Relaxed point defects in Lu2Si2O7 (P41212)

Each is one defect in a periodic cell, named by the atoms that it adds and removes. Nearby atoms may have rearranged, and its site needn't be the most stable one. Unless it was free, the lattice is the bulk crystal's, which may come from another functional.

F in place of one O atom (FLu16O55Si16, charge -1), loosely relaxed in r2SCAN:
88
Lattice="6.5558 6.5558 0 -6.5558 6.5558 0 0 0 11.953" pbc="T T T"
O 2.069 8.629 0.022
O -4.529 5.63 0.586
O 2.018 5.616 0.554
O -0.344 4.347 0.882
O -0.339 10.908 0.893
Si 0.666 5.54 1.441
Lu -2.435 5.58 1.377
Lu 4.099 5.58 1.374
O -2.828 3.461 1.516
O -0.427 6.73 1.475
O 6.119 6.739 1.479
Si -3.92 8.821 1.522
O -2.825 10.009 1.468
Si 0.658 12.106 1.453
Lu -0.821 2.302 1.612
Si 2.627 8.832 1.551
Lu -0.807 8.854 1.61
O -2.917 7.629 2.092
O 3.626 7.629 2.107
O 1.275 2.36 2.4
O 1.273 8.92 2.434
O 1.222 5.337 2.976
O 1.2 11.895 2.985
O 4.183 5.285 3.541
O -2.385 5.28 3.562
O -1.094 2.928 3.866
O -1.087 9.493 3.891
Si -2.293 3.922 4.445
O -0.21 7.015 4.41
Lu -2.333 7.385 4.374
Lu 4.211 7.351 4.388
O -3.484 9.409 4.437
O -0.22 0.447 4.455
Si -5.583 5.912 4.505
Si 0.966 5.916 4.497
O 3.078 9.377 4.473
Si -2.289 10.501 4.458
Lu 0.954 2.476 4.605
Lu 0.95 9 4.646
O -4.397 6.926 5.055
O 2.156 6.902 5.101
O 0.832 4.576 5.39
O 0.907 11.119 5.398
O -2.099 4.484 5.972
O 4.443 4.542 5.965
O -2.114 7.46 6.517
O 4.51 7.446 6.558
O 0.261 2.208 6.82
O 0.331 8.767 6.875
Lu -4.177 7.506 7.323
Si -0.685 0.992 7.423
O 2.666 3.07 7.379
O -6.106 6.396 7.409
Lu 2.453 7.452 7.401
Si -2.635 4.263 7.507
F 0.601 6.324 7.545
Si -1.237 8.489 7.458
O 2.842 9.609 7.482
Si -2.481 10.571 7.536
Lu 0.846 4.226 7.576
Lu 0.842 10.841 7.596
O 2.944 5.34 8.105
O -3.663 5.445 8.078
O -1.279 4.195 8.39
O -1.196 11.144 8.503
O -1.191 1.207 8.969
O -1.206 7.779 8.962
O -4.173 7.802 9.521
O 2.41 7.811 9.576
O 1.092 3.594 9.872
O 1.103 10.173 9.862
Lu -4.215 5.729 10.347
Lu 2.359 5.68 10.285
Si 2.292 2.592 10.415
O 3.507 3.656 10.433
O 0.219 6.099 10.42
Si 2.294 9.174 10.443
O -3.075 3.718 10.486
Si -0.966 7.208 10.462
Si 5.569 7.199 10.498
O 0.236 12.7 10.512
Lu -0.95 4.103 10.559
Lu -0.937 10.673 10.58
O -2.165 6.206 11.057
O 4.382 6.187 11.076
O -0.926 2.004 11.381
O -0.859 8.546 11.381
O -4.474 8.585 11.945

F in place of one O atom (FLu16O55Si16, atomic moments summing to 0.6 μB), loosely relaxed in r2SCAN:
88
Lattice="6.5558 6.5558 0 -6.5558 6.5558 0 0 0 11.953" pbc="T T T"
O 2.068 8.618 0
O -4.548 5.637 0.578
O 2.008 5.632 0.575
O -0.349 4.35 0.879
O -0.348 10.907 0.888
Lu -2.452 5.579 1.374
Lu 4.095 5.582 1.381
O -2.83 3.458 1.49
Si 0.652 5.541 1.457
O -0.441 6.733 1.486
O 6.109 6.738 1.485
Si -3.924 8.824 1.518
Si 2.628 8.828 1.528
O -2.828 10.013 1.48
Si 0.649 12.105 1.456
Lu -0.819 2.304 1.606
Lu -0.818 8.854 1.612
O -2.926 7.63 2.095
O 3.625 7.632 2.103
O 1.276 2.361 2.401
O 1.272 8.921 2.411
O 1.206 5.326 2.991
O 1.198 11.886 2.986
O -2.387 5.275 3.554
O 4.175 5.283 3.56
O -1.091 2.93 3.864
O -1.094 9.485 3.881
Si -2.287 3.923 4.442
O -0.205 7.009 4.443
Lu -2.335 7.363 4.352
Lu 4.223 7.372 4.369
O -0.211 0.446 4.466
Si -5.58 5.904 4.507
Si 0.976 5.91 4.511
O -3.481 9.396 4.483
O 3.08 9.383 4.48
Si -2.289 10.488 4.451
Lu 0.955 2.468 4.584
Lu 0.959 9.005 4.594
O -4.391 6.91 5.07
O 2.171 6.905 5.095
O 0.872 4.567 5.414
O 0.896 11.108 5.4
O -2.074 4.491 5.966
O 4.476 4.509 5.976
O -2.092 7.414 6.515
O 4.529 7.474 6.549
O 0.328 2.195 6.853
O 0.394 8.73 6.869
Lu -4.169 7.507 7.334
Si -0.676 1.004 7.431
O -6.13 6.376 7.449
Lu 2.45 7.517 7.369
Si -1.1 8.291 7.445
O 2.796 3.082 7.476
Si 3.961 4.232 7.519
Si -2.619 4.293 7.499
F 0.581 6.33 7.542
O 2.852 9.645 7.477
Lu 0.836 4.223 7.59
Lu 0.865 10.833 7.587
O 2.942 5.445 8.084
O -3.653 5.469 8.069
O -1.263 4.213 8.382
O -1.236 10.882 8.436
O -1.216 1.214 8.965
O -1.213 7.751 8.974
O -4.182 7.818 9.526
O 2.385 7.821 9.549
O 1.089 3.616 9.852
O 1.088 10.177 9.85
Lu -4.234 5.738 10.349
Lu 2.331 5.719 10.338
Si 2.287 2.614 10.415
O 3.487 3.698 10.444
O 0.205 6.102 10.442
Si 2.284 9.18 10.426
O -3.085 3.724 10.46
Si -0.983 7.197 10.494
Si 5.56 7.203 10.493
O 0.205 12.677 10.465
Lu -0.96 4.097 10.567
Lu -0.949 10.665 10.599
O -2.183 6.202 11.068
O 4.371 6.198 11.073
O -0.912 2.003 11.375
O -0.883 8.552 11.38
O -4.481 8.602 11.942

F in place of one O atom (FLu16O55Si16, charge +1), loosely relaxed in r2SCAN:
88
Lattice="6.5558 6.5558 0 -6.5558 6.5558 0 0 0 11.953" pbc="T T T"
O 2.043 8.64 0.001
O -4.551 5.714 0.573
O 2.007 5.67 0.557
O -0.343 4.363 0.872
O -0.337 10.931 0.869
Lu 4.108 5.622 1.326
Lu -2.479 5.629 1.385
Si 0.656 5.554 1.442
O -2.829 3.493 1.477
O -0.441 6.742 1.507
O 6.098 6.762 1.482
Si 2.635 8.854 1.519
O -2.84 10.029 1.534
Si 0.647 12.141 1.451
Lu -0.811 2.319 1.579
Lu -0.767 8.867 1.587
O 3.635 7.656 2.085
O -2.846 7.654 2.325
O 1.289 8.941 2.423
Si -3.737 9.022 2.38
O 1.234 2.316 2.473
O 1.253 5.321 2.964
O -5.332 5.375 2.979
O 4.277 5.309 3.514
O -2.35 5.241 3.559
O -1.089 2.901 3.898
O -1.07 9.448 3.897
O -3.514 9.477 4.064
Lu 4.251 7.377 4.35
Si -2.217 10.513 4.371
O -0.192 0.435 4.514
Si -2.283 3.904 4.462
Si -5.544 5.914 4.514
Si 1.056 5.874 4.498
O -0.136 6.962 4.492
Lu -2.224 7.215 4.46
O 3.09 9.372 4.502
Lu 0.982 9.004 4.608
Lu 0.873 2.427 4.691
O -4.356 6.945 5.089
O 2.231 6.877 5.082
O 0.942 4.525 5.386
O 0.92 11.113 5.394
O 4.381 4.404 5.918
O -2.078 4.526 5.972
O 4.533 7.423 6.539
O -2.021 7.486 6.595
O 0.295 2.198 6.871
O 0.345 8.755 6.855
Si -0.683 0.982 7.437
O 2.773 3.063 7.417
Lu -4.132 7.499 7.375
Lu 2.458 7.512 7.354
O 2.823 9.641 7.444
Si 3.876 4.249 7.477
Si -2.649 4.28 7.505
O -6.127 6.363 7.473
O 0.429 6.381 7.479
Si -0.654 7.58 7.465
Lu 0.774 4.263 7.573
Lu 0.808 10.797 7.584
O 2.898 5.448 8.062
O -3.653 5.467 8.08
O -1.314 10.72 8.34
O -1.3 4.197 8.387
O -1.218 7.797 8.987
O 5.3 7.759 8.954
O 2.353 7.834 9.536
O -4.198 7.829 9.556
O 1.049 3.664 9.765
O 1.061 10.183 9.834
Si 2.22 2.67 10.341
Lu -4.265 5.723 10.349
Lu 2.286 5.754 10.333
Si 2.256 9.189 10.42
O 0.172 12.666 10.436
O -3.115 3.733 10.453
O 3.431 3.711 10.483
O 0.166 6.114 10.465
Si -1.017 7.214 10.508
Si 5.533 7.201 10.479
Lu -0.985 10.649 10.543
Lu -0.997 4.109 10.57
O 4.345 6.192 11.046
O -2.218 6.22 11.079
O -0.941 2.007 11.354
O -0.917 8.571 11.387
F 1.803 2.197 11.831
